Relaxed structures from a DFT study of these cases:
- an O vacancy with added H near the interface of amorphous Al2O3 on amorphous InGaZnO4
- an O vacancy near the interface of amorphous Al2O3 on amorphous InGaZnO4

They can include metastable forms and reference structures, such as a clean host or a free molecule. Learned potentials proposed many of the starting structures, and made any amorphous part.

A periodic cell (Al52Ga20HIn20O157Zn20, net moment 1 μB), relaxed in r2SCAN:
270
Lattice="11 0 0 0 11 0 0 0 25.6374" pbc="T T T"
O 7.548 9.512 0.166
O 0.379 9.935 0.162
Ga 8.383 3.968 0.34
In 2.606 3.902 0.48
Zn 6.912 0.274 0.662
Zn 3.579 0.529 0.703
O 5.74 7.188 0.699
In 9.453 9.291 0.826
O 5.753 3.211 1.138
Ga 5.659 5.278 1.087
In 3.61 7.526 1.059
O 1.391 7.741 1.121
In 0.093 6.108 1.226
O 3.811 5.402 1.259
O 9.051 5.552 1.286
O 9.102 2.829 1.572
Zn 0.015 2.86 1.624
O 3.364 9.778 1.56
O 0.363 0.944 1.685
O 3.049 2.171 1.659
Zn 1.491 9.661 1.835
O 1.009 4.393 2.171
O 5.782 0.279 2.315
O 8.821 10.582 2.374
Ga 5.789 2.12 2.561
H 9.606 7.896 2.708
O 6.332 5.459 2.873
Ga 10.381 0.257 3.077
Zn 8.34 5.625 3.118
O 4.241 7.655 3.086
Ga 2.821 2.012 3.463
Zn 8.888 2.804 3.507
O 0.878 6.662 3.547
O 0.432 9.72 3.484
In 4.253 9.841 3.483
O 7.198 2.029 3.737
O 4.581 2.653 3.894
Ga 10.662 8.019 3.948
Zn 4.935 4.661 4.041
Ga 1.285 4.828 3.983
O 2.875 0.316 4.105
In 7.341 10.892 4.074
Zn 2.749 7.104 4.196
O 9.415 4.451 4.308
In 5.989 7.26 4.286
O 10.12 1.434 4.441
O 1.614 2.978 4.421
O 6.032 9.322 4.386
O 3.137 5.204 4.548
O 7.939 6.772 4.877
O 2.897 8.78 5.103
Zn 1.597 10.192 5.071
O 8.746 10.036 5.399
Ga 5.613 2.382 5.55
O 6.163 4.158 5.543
Zn 0.051 2.994 5.696
O 10.617 8.107 5.74
O 6.469 0.824 5.861
O 0.815 4.95 5.884
In 8.301 4.846 6.025
O 5.049 6.802 6.13
In 9.705 0.555 6.435
In 2.722 4.07 6.418
In 8.607 8.197 6.528
O 4.03 2.319 6.594
O 0.787 10.766 6.739
Zn 0.241 6.552 6.772
O 9.512 2.683 6.879
In 3.829 8.267 6.924
Zn 2.622 0.946 7.151
O 1.375 2.573 7.223
O 4.065 10.386 7.293
Zn 5.628 5.401 7.402
O 9.348 6.288 7.368
O 1.692 7.695 7.62
In 6.296 10.804 7.635
O 6.996 8.793 7.747
O 7.359 4.44 7.849
Ga 0.779 9.318 7.927
O 3.969 4.51 8.03
O 8.389 0.409 8.096
In 8.041 2.544 8.507
O 6.023 1.859 8.599
Ga 4.365 2.718 8.562
O 10.083 9.047 8.642
In 0.24 3.083 8.909
Zn 8.488 5.53 9.042
O 4.152 8.319 9.037
O 3.271 1.183 9.127
Ga 3.827 10.218 9.202
O 5.906 6.129 9.29
O 1.915 9.777 9.375
O 10.9 1.132 9.578
O 9.399 3.804 9.629
Zn 2.244 7.602 9.586
In 6.285 8.164 9.644
O 5.652 10.386 9.785
In 9.315 10.886 9.941
O 1.749 3.911 10.031
Zn 1.599 0.519 10.165
O 8.309 7.074 10.241
Ga 9.983 7.898 10.16
O 4.562 3.415 10.386
Ga 4.701 5.285 10.372
O 0.491 6.92 10.389
Zn 6.075 1.251 10.53
O 8.03 1.483 10.564
O 3.205 6.415 10.784
Ga 2.914 2.993 11.215
O 9.779 9.376 11.319
In 1.269 5.353 11.608
O 2.178 1.405 11.733
In 9.155 2.819 11.707
O 3.379 9.368 11.839
O 5.447 5.936 12.039
Zn 7.533 6.276 11.973
Ga 4.231 7.522 11.986
O 5.894 8.501 11.971
O 5.22 1.227 12.237
O 10.934 3.71 12.157
O 8.132 4.529 12.404
Zn 5.003 10.333 12.395
O 2.871 4.23 12.547
O 10.136 1.124 12.808
Ga 0.958 1.292 13.092
Ga 9.807 8.926 13.11
O 8.311 7.74 13.224
Ga 2.288 9.124 13.331
O 0.561 8.26 13.428
Zn 4.37 4.906 13.453
O 3.266 7.353 13.519
Ga 5.941 2.038 13.685
O 0.64 5.577 13.682
O 7.798 2.191 13.784
Ga 6.702 8.444 13.766
Al 0 3.982 13.906
O 1.525 10.761 13.932
O 5.884 3.84 14.025
Al 7.761 4.066 14.066
O 6.269 10.202 14.066
O 1.006 2.612 14.349
O 9.504 9.924 14.602
Al 0.675 6.971 14.664
In 9.314 1.053 14.8
O 9.479 3.856 14.844
O 7.479 5.582 15.047
O 3.131 9.246 15.106
O 5.754 7.62 15.227
Al 3.67 7.522 15.329
O 5.331 1.455 15.377
O 4.15 5.708 15.357
O 10.231 7.23 15.62
Al 1.965 10.449 15.665
Al 6.201 10.937 15.669
O 3.085 3.412 15.849
Al 5.847 5.699 15.842
O 1.999 6.782 15.768
Al 1.41 2.54 16.109
Al 2.498 5.064 16.118
Al 8.667 6.485 16.051
Al 9.85 8.971 16.072
O 7.843 0.297 16.23
O 2.26 1.016 16.31
O 10.545 1.877 16.443
Al 4.613 2.765 16.416
O 0.712 4.272 16.378
O 8.208 8.238 16.369
O 0.487 9.67 16.382
Al 9.855 3.58 16.678
O 5.761 4.104 16.783
O 5.552 9.764 16.8
Al 6.53 8.227 16.934
O 8.087 2.799 17.223
O 8.933 5.14 17.204
O 3.987 7.688 17.293
O 6.654 6.401 17.378
Al 7.298 4.308 17.627
O 2.745 10.18 17.704
Al 7.923 1.149 17.776
Al 4.211 9.331 17.85
O 4.319 1.938 17.935
O 2.611 5.229 17.885
O 1.548 2.546 18.108
Al 0.999 9.588 18.091
Al 2.655 1.063 18.154
Al 2.766 6.898 18.335
O 10.296 3.49 18.532
Al 1.139 4.328 18.494
O 1.396 7.956 18.571
O 10.195 9.089 18.554
O 6.509 0.539 18.652
Al 10.904 1.793 18.702
O 6.762 8.511 18.719
O 9.34 0.811 18.768
O 0.112 5.757 18.846
O 0.873 0.192 18.865
Al 7.217 6.793 19.145
Al 9.468 5.046 19.211
O 7.477 4.734 19.336
O 8.95 6.836 19.344
Al 10.705 7.435 19.261
Al 5.145 1.521 19.477
O 4.572 9.355 19.637
Al 9.5 10.296 19.66
Al 6.404 9.979 19.79
O 3.356 0.898 19.896
O 3.483 6.765 19.948
O 1.852 4.269 20.299
O 5.975 6.394 20.361
O 0.446 1.897 20.495
O 6.027 2.799 20.47
O 8.013 10.175 20.521
Al 0.989 0.186 20.742
Al 4.865 7.768 20.739
Al 6.179 4.627 20.786
O 5.589 0.355 20.88
O 9.777 4.729 20.949
O 2.093 9.754 20.864
Al 3.779 10.482 20.939
Al 2.956 5.467 21.01
O 0.131 7.469 20.989
O 10.46 10.353 21.098
Al 1.316 3.032 21.442
O 6.216 8.777 21.473
O 4.391 4.577 21.606
Al 6.627 1.651 21.837
Al 0.081 5.785 21.797
Al 1.691 8.155 21.759
O 3.637 8.219 22.015
O 1.852 6.265 22.145
Al 7.605 9.615 22.143
O 8.3 2.349 22.304
O 7.212 4.854 22.32
Al 8.897 4.192 22.392
O 2.707 2.469 22.473
O 1.017 0.438 22.572
O 0.438 3.973 22.628
O 3.882 10.928 22.745
Al 4.165 3.38 22.894
Al 10.629 10.229 22.879
O 6.981 0.088 23.007
O 9.078 9.095 23.019
O 5.636 2.414 23.124
O 9.835 5.954 23.11
Al 2.502 0.872 23.293
O 0.766 8.814 23.265
Al 4.16 7.86 23.631
Al 6.622 5.76 23.727
O 5.05 6.395 23.657
Al 5.351 10.784 23.731
Al 9.308 7.472 23.767
Al 8.721 1.759 23.941
O 10.007 0.54 24.232
O 7.606 7.18 24.188
O 9.333 3.598 24.262
Al 0.134 3.971 24.322
O 5.352 9.086 24.252
O 4.087 3.479 24.662
O 2.842 8.01 24.754
O 2.209 0.59 24.962
Al 5.712 2.583 25.016
Al 1.081 8.376 24.992
O 5.18 0.782 25.2
O 7.486 1.931 25.197
O 6.802 4.691 25.179
O 1.024 5.177 25.213
Al 6.56 8.205 25.206
O 0.631 2.607 25.321
O 10.258 7.696 25.27
Al 0.5 0.777 25.461

A periodic cell (Al52Ga20HIn20O157Zn20, charge +1), relaxed in r2SCAN:
270
Lattice="11 0 0 0 11 0 0 0 25.6374" pbc="T T T"
Ga 8.307 3.787 0.329
O 7.662 9.419 0.306
O 0.279 9.862 0.304
In 2.632 3.898 0.484
Zn 7.01 0.196 0.75
Zn 3.58 0.483 0.672
O 5.745 7.183 0.715
In 10.938 6.015 0.894
Ga 5.693 5.277 1.075
In 3.628 7.515 1.104
O 5.833 3.195 1.171
O 8.946 5.455 1.202
O 1.381 7.601 1.234
O 3.841 5.378 1.307
In 9.41 8.927 1.321
O 3.079 2.151 1.637
O 9.117 2.781 1.644
O 3.339 9.755 1.607
Zn 0.036 2.864 1.653
O 0.387 0.948 1.764
Zn 1.47 9.714 1.874
O 0.926 4.52 2.127
O 5.763 0.253 2.328
O 8.754 10.671 2.54
Ga 5.758 2.074 2.566
H 1.316 7.087 2.646
O 6.373 5.48 2.868
Zn 8.382 5.59 3.072
O 4.31 7.675 3.123
Ga 10.366 0.319 3.151
Ga 2.828 1.978 3.439
O 0.413 9.769 3.524
In 4.306 9.869 3.498
Zn 8.83 2.763 3.552
O 1.086 6.832 3.607
O 7.108 2.049 3.833
Ga 10.49 8.061 3.803
O 4.568 2.657 3.894
Ga 1.354 4.848 3.909
Zn 4.99 4.647 3.983
O 2.901 0.316 4.155
O 1.573 2.981 4.283
O 9.373 4.421 4.335
In 6.08 7.307 4.264
In 7.421 10.923 4.255
O 3.183 5.159 4.514
Zn 3.013 7.078 4.457
O 6.075 9.369 4.457
O 10.07 1.444 4.567
O 7.994 6.817 4.869
Zn 1.599 10.116 5.053
O 3.007 8.825 5.169
Ga 5.687 2.391 5.519
O 6.159 4.199 5.548
Zn 0.034 2.972 5.609
O 10.61 8.046 5.606
O 8.799 10.101 5.641
O 0.839 4.958 5.771
O 6.598 0.899 6.013
In 8.273 4.946 6.004
O 5.027 6.794 6.064
In 2.741 4.032 6.352
O 4.082 2.313 6.557
In 9.81 0.538 6.733
Zn 0.287 6.564 6.68
In 8.729 8.242 6.663
O 0.88 10.733 6.75
In 3.976 8.321 6.971
Zn 2.697 0.913 7.08
O 1.419 2.557 7.124
O 9.661 2.657 7.061
O 4.172 10.403 7.349
Zn 5.61 5.38 7.369
O 9.403 6.265 7.354
O 1.766 7.659 7.569
O 7.388 4.454 7.828
O 6.979 8.77 7.766
In 6.387 10.827 7.754
Ga 0.851 9.269 7.91
O 3.94 4.509 7.989
O 8.421 0.411 8.365
O 10.126 8.895 8.445
Ga 4.344 2.721 8.524
O 6.012 1.903 8.633
In 8.029 2.576 8.553
In 0.212 3.088 8.778
Zn 8.514 5.549 9.027
O 3.271 1.183 9.076
O 4.181 8.319 9.078
O 10.905 1.082 9.349
O 5.879 6.116 9.251
Ga 3.85 10.217 9.25
O 1.936 9.753 9.369
Zn 2.232 7.546 9.548
O 9.431 3.867 9.651
In 6.298 8.149 9.665
O 5.657 10.417 9.866
Zn 1.594 0.555 10.029
O 1.647 3.925 10.005
Ga 9.966 7.942 10.061
O 8.289 7.104 10.203
Ga 4.672 5.287 10.341
In 9.354 0.21 10.399
O 4.491 3.421 10.364
O 0.451 6.935 10.36
Zn 5.985 1.372 10.556
O 7.92 1.733 10.646
O 3.17 6.392 10.767
Ga 2.833 3.03 11.185
O 9.741 9.372 11.258
O 2.136 1.405 11.632
In 1.173 5.352 11.609
In 9.144 3.037 11.713
O 3.4 9.361 11.794
O 5.41 5.922 12.009
Zn 7.489 6.371 11.973
Ga 4.211 7.511 11.96
O 5.906 8.464 11.966
O 5.169 1.234 12.262
O 10.971 3.653 12.287
Zn 5.023 10.328 12.348
O 10.07 1.008 12.442
O 8.114 4.659 12.448
O 2.796 4.224 12.559
Ga 0.868 1.254 12.931
Ga 9.799 8.95 13.072
O 8.299 7.794 13.225
Ga 2.281 9.126 13.275
Zn 4.338 4.883 13.427
O 0.536 8.285 13.389
O 3.239 7.367 13.488
O 0.526 5.629 13.627
Ga 5.94 2.034 13.684
O 7.808 2.206 13.728
Ga 6.684 8.463 13.79
O 1.491 10.759 13.83
O 5.873 3.839 14.005
Al 0.045 4 14.09
Al 7.727 4.103 14.075
O 6.25 10.219 14.06
O 0.785 2.381 14.342
O 9.511 10.004 14.548
Al 0.628 7.002 14.633
In 9.31 1.118 14.773
O 9.402 3.809 14.858
O 7.448 5.615 15.052
O 3.087 9.258 15.072
O 5.717 7.633 15.226
O 4.114 5.713 15.325
Al 3.622 7.532 15.308
O 5.331 1.473 15.379
O 10.192 7.28 15.601
Al 1.911 10.468 15.573
O 1.96 6.785 15.721
Al 6.182 10.947 15.674
O 3.052 3.397 15.778
Al 5.808 5.733 15.835
O 0.667 4.26 15.992
Al 9.816 9.025 16.033
Al 1.383 2.51 16.062
Al 2.443 5.056 16.054
Al 8.633 6.528 16.054
O 7.831 0.334 16.213
O 2.237 0.998 16.285
O 8.17 8.294 16.331
O 0.461 9.699 16.344
Al 4.585 2.783 16.397
O 10.501 1.882 16.512
Al 9.782 3.583 16.678
O 5.723 4.135 16.772
O 5.522 9.772 16.799
Al 6.508 8.248 16.939
O 8.052 2.836 17.249
O 8.925 5.172 17.195
O 3.946 7.678 17.284
O 6.649 6.421 17.371
Al 7.259 4.356 17.624
O 2.737 10.187 17.72
Al 7.892 1.171 17.774
O 2.502 5.215 17.83
O 4.288 1.961 17.92
Al 4.184 9.32 17.857
O 1.534 2.595 18.032
Al 2.632 1.063 18.131
Al 0.99 9.603 18.054
Al 2.724 6.879 18.327
O 10.323 3.54 18.491
O 1.371 7.966 18.545
O 10.187 9.118 18.543
O 6.477 0.553 18.644
Al 10.875 1.798 18.619
Al 1.161 4.308 18.659
O 6.741 8.524 18.719
O 0.864 0.216 18.817
O 9.307 0.834 18.767
O 0.135 5.764 18.92
Al 9.457 5.075 19.2
Al 7.203 6.811 19.158
O 7.458 4.774 19.332
O 8.946 6.863 19.315
Al 10.701 7.467 19.268
Al 5.119 1.545 19.466
O 4.55 9.357 19.65
Al 9.478 10.315 19.651
Al 6.378 9.991 19.794
O 3.334 0.926 19.891
O 3.45 6.743 19.944
O 1.906 4.223 20.346
O 0.451 1.92 20.422
O 5.954 6.413 20.373
O 6.004 2.82 20.465
O 7.992 10.18 20.513
Al 0.981 0.205 20.702
Al 6.17 4.644 20.802
Al 4.833 7.778 20.759
O 5.569 0.376 20.881
O 9.747 4.745 20.93
O 2.091 9.77 20.869
Al 3.768 10.517 20.941
O 0.107 7.513 21.005
Al 2.952 5.475 21.065
O 10.451 10.378 21.079
Al 1.312 2.974 21.467
O 6.185 8.799 21.488
O 4.39 4.588 21.656
Al 6.616 1.667 21.824
Al 0.033 5.808 21.784
Al 1.672 8.178 21.782
O 3.604 8.18 22.055
Al 7.6 9.614 22.138
O 1.795 6.254 22.151
O 8.288 2.345 22.285
O 7.204 4.854 22.325
Al 8.905 4.196 22.399
O 1.006 0.496 22.524
O 2.699 2.465 22.535
O 0.353 3.897 22.594
O 3.881 10.921 22.767
Al 4.17 3.368 22.924
Al 10.617 10.254 22.864
O 7.003 0.097 23.019
O 9.074 9.081 22.986
O 5.637 2.394 23.14
O 9.789 5.944 23.09
Al 2.476 0.839 23.321
O 0.784 8.881 23.291
Al 6.604 5.758 23.733
O 5.032 6.407 23.702
Al 4.148 7.878 23.684
Al 5.367 10.794 23.747
Al 9.292 7.476 23.757
Al 8.704 1.698 23.902
O 10.016 0.516 24.201
O 7.602 7.168 24.209
O 9.329 3.544 24.268
Al 0.139 3.806 24.292
O 5.378 9.098 24.299
O 4.103 3.452 24.695
O 2.817 8.031 24.824
O 2.147 0.466 24.977
Al 5.728 2.572 25.037
Al 1.043 8.425 25.029
O 6.756 4.634 25.147
O 1.076 5.042 25.102
O 5.215 0.769 25.234
O 7.523 1.923 25.227
O 10.318 7.626 25.217
Al 6.601 8.211 25.248
O 0.61 2.509 25.364
Al 0.436 0.684 25.523

A periodic cell (Al52Ga20HIn20O157Zn20, charge +3), relaxed in r2SCAN:
270
Lattice="11 0 0 0 11 0 0 0 25.6374" pbc="T T T"
O 7.645 9.455 0.165
O 0.42 9.985 0.262
In 2.598 3.955 0.438
Zn 6.781 0.09 0.553
Zn 3.564 0.568 0.637
O 5.86 7.189 0.727
In 9.507 9.175 0.99
O 5.83 3.18 1.081
Ga 5.727 5.274 1.106
In 3.709 7.542 1.067
O 3.868 5.417 1.237
O 1.523 7.796 1.224
In 0.199 6.222 1.292
Zn 10.961 3.023 1.459
O 9.152 3.821 1.496
O 3.466 9.789 1.463
O 0.097 1.118 1.601
O 3.025 2.213 1.615
H 8.502 6.57 1.657
Zn 1.61 9.691 1.854
O 5.687 0.361 2.081
O 9.263 7.002 2.076
O 0.995 4.472 2.226
Ga 5.939 2.107 2.522
O 9.043 10.307 2.655
O 6.358 5.495 2.902
Ga 10.516 0.302 3.139
O 4.442 7.801 3.111
In 4.641 9.934 3.219
Zn 8.905 3.032 3.338
Ga 2.977 2.045 3.421
O 7.459 1.875 3.477
O 0.461 6.624 3.644
O 0.701 9.854 3.585
O 4.752 2.63 3.876
Zn 9.499 6.24 3.93
O 3.249 0.313 4.008
Zn 5.098 4.616 4.041
Ga 1.37 4.839 3.995
In 6.349 7.308 4.111
O 6.405 9.378 4.175
O 10.061 1.501 4.413
O 1.728 2.922 4.414
In 7.778 10.947 4.355
O 9.537 4.373 4.531
O 3.216 5.097 4.47
Zn 3.482 6.953 4.517
Ga 0.748 8.204 4.54
Zn 2.03 10.461 5.108
O 8.101 6.817 5.162
O 2.513 8.497 5.156
Ga 5.578 2.312 5.631
Zn 10.95 2.896 5.572
O 6.207 4.074 5.62
O 6.564 0.833 5.893
O 0.89 4.917 5.856
O 5.026 6.84 5.932
O 8.953 10.127 5.869
O 10.845 8.109 6.095
In 8.309 4.738 6.168
In 2.685 3.899 6.341
O 3.979 2.178 6.567
O 0.994 10.667 6.723
In 8.77 8.207 6.817
Zn 0.326 6.351 6.994
In 9.944 0.507 7.068
O 9.541 2.647 7.07
In 3.866 8.144 7.077
Zn 2.566 0.884 7.238
O 1.291 2.489 7.158
O 4.101 10.245 7.263
Zn 5.591 5.359 7.377
O 9.447 6.144 7.483
O 1.851 7.459 7.726
Ga 0.807 9.057 7.736
In 6.361 10.761 7.689
O 6.955 8.715 7.776
O 3.935 4.436 7.901
O 7.326 4.439 7.958
O 8.322 0.368 8.443
Ga 4.316 2.689 8.548
O 10.117 8.895 8.53
O 5.957 1.84 8.558
In 7.959 2.537 8.629
In 0.165 3.083 8.831
O 3.252 1.112 9.096
Zn 8.498 5.503 9.144
O 10.831 0.988 9.193
O 5.781 6.126 9.226
O 4.167 8.286 9.155
Ga 3.817 10.162 9.219
O 1.883 9.681 9.266
O 9.398 3.803 9.71
Zn 2.171 7.618 9.718
In 6.279 8.141 9.701
O 5.631 10.39 9.794
Zn 1.503 0.428 10.002
O 1.632 3.9 10.006
Ga 9.934 7.928 10.133
O 8.242 7.092 10.243
O 4.453 3.407 10.342
In 9.289 0.182 10.425
Ga 4.639 5.279 10.37
O 0.4 6.898 10.419
Zn 5.943 1.262 10.532
O 7.84 1.72 10.68
O 3.127 6.358 10.821
Ga 2.808 2.978 11.182
O 9.69 9.358 11.301
O 2.031 1.369 11.556
In 1.16 5.31 11.642
In 9.094 2.992 11.776
O 3.342 9.346 11.774
O 5.394 5.91 12.018
Zn 7.468 6.364 12.032
Ga 4.189 7.495 11.979
O 5.862 8.473 11.984
O 5.114 1.216 12.247
O 10.049 0.99 12.32
O 10.945 3.62 12.313
Zn 4.935 10.317 12.412
O 8.106 4.655 12.476
O 2.782 4.15 12.571
Ga 0.81 1.244 12.903
Ga 9.764 8.956 13.111
O 8.266 7.796 13.262
Ga 2.235 9.112 13.267
Zn 4.316 4.844 13.436
O 0.498 8.273 13.392
O 3.204 7.367 13.493
O 0.515 5.602 13.649
Ga 5.934 2.004 13.657
O 7.812 2.183 13.721
Ga 6.65 8.474 13.805
O 1.45 10.755 13.801
O 5.858 3.806 13.995
Al 10.995 3.982 14.113
Al 7.692 4.097 14.098
O 6.215 10.23 14.066
O 0.629 2.299 14.373
Al 0.603 6.993 14.634
O 9.491 10.035 14.571
In 9.301 1.146 14.853
O 9.355 3.8 14.892
O 7.408 5.614 15.064
O 3.056 9.269 15.058
O 5.689 7.64 15.236
O 4.088 5.708 15.311
Al 3.594 7.539 15.305
O 5.313 1.478 15.36
Al 1.864 10.469 15.544
O 10.168 7.285 15.594
O 3.01 3.386 15.744
O 1.935 6.788 15.725
Al 6.161 10.961 15.68
Al 5.772 5.748 15.85
O 0.633 4.245 15.983
Al 2.414 5.05 16.03
Al 8.614 6.53 16.042
Al 9.793 9.027 16.047
Al 1.338 2.5 16.07
O 7.804 0.35 16.239
O 2.19 0.987 16.274
O 8.147 8.294 16.332
O 0.437 9.7 16.347
Al 4.558 2.792 16.364
O 10.467 1.896 16.585
Al 9.75 3.605 16.715
O 5.693 4.144 16.776
O 5.509 9.785 16.805
Al 6.487 8.256 16.941
O 8.91 5.197 17.206
O 8.025 2.856 17.27
O 3.929 7.695 17.257
O 6.624 6.424 17.391
Al 7.238 4.385 17.625
O 2.71 10.188 17.734
Al 7.865 1.192 17.794
O 2.467 5.221 17.802
Al 4.163 9.334 17.842
O 4.247 1.949 17.875
O 1.511 2.596 18.029
Al 2.599 1.055 18.107
Al 0.97 9.601 18.057
Al 2.705 6.886 18.284
O 10.298 3.559 18.53
O 1.346 7.955 18.54
O 10.17 9.112 18.547
Al 10.848 1.811 18.618
O 6.449 0.563 18.663
Al 1.16 4.306 18.662
O 6.743 8.539 18.72
O 0.83 0.224 18.82
O 9.274 0.855 18.796
O 0.137 5.744 19.037
Al 7.216 6.835 19.15
O 7.46 4.771 19.346
Al 9.447 5.071 19.278
Al 10.696 7.467 19.302
Al 5.059 1.54 19.414
O 8.947 6.857 19.363
O 4.561 9.38 19.636
Al 9.478 10.323 19.641
Al 6.382 10.009 19.789
O 3.337 0.9 19.866
O 3.497 6.757 19.871
O 1.982 4.208 20.292
O 0.449 1.945 20.441
O 5.922 2.862 20.376
O 5.98 6.445 20.373
O 7.997 10.159 20.509
Al 0.961 0.223 20.696
Al 6.136 4.682 20.749
Al 4.844 7.796 20.709
O 2.052 9.761 20.836
O 5.583 0.393 20.916
Al 3.721 10.476 20.915
O 9.707 4.734 21.047
Al 2.987 5.494 20.985
O 0.092 7.518 21.036
O 10.439 10.391 21.076
Al 1.371 3.002 21.441
O 6.184 8.812 21.499
O 4.412 4.635 21.631
Al 6.512 1.751 21.678
Al 0.117 5.785 21.807
Al 1.683 8.168 21.758
O 3.635 8.223 21.999
O 1.887 6.307 22.076
Al 7.66 9.517 22.103
O 8.213 2.172 22.183
Al 8.767 3.925 22.291
O 7.181 4.776 22.277
O 2.772 2.426 22.425
O 1.016 0.472 22.528
O 0.591 4.035 22.585
O 3.854 10.882 22.731
Al 10.67 10.207 22.836
Al 4.162 3.399 22.864
O 9.135 9.03 22.965
O 5.64 2.412 23.089
O 7.111 10.994 23.11
Al 2.494 0.872 23.277
O 10.215 6.016 23.317
O 0.825 8.861 23.299
Al 4.182 7.867 23.613
Al 5.358 10.731 23.635
Al 8.423 1.187 23.692
Al 6.688 5.748 23.68
O 5.147 6.455 23.68
Al 9.46 7.478 23.795
O 9.259 3.735 24.043
O 9.956 0.415 24.146
Al 0.021 4.218 24.209
O 7.737 7.122 24.182
O 5.402 9.077 24.254
O 4.067 3.473 24.635
O 2.886 8.001 24.771
O 2.146 0.692 24.954
Al 5.621 2.55 24.975
Al 1.147 8.447 25.032
O 5.177 0.763 25.087
O 7.542 1.865 25.128
O 6.802 4.701 25.142
Al 6.635 8.157 25.148
O 0.445 2.703 25.202
O 1.026 5.212 25.296
O 10.37 7.722 25.33
Al 0.404 0.851 25.405
Ga 8.232 3.576 25.598
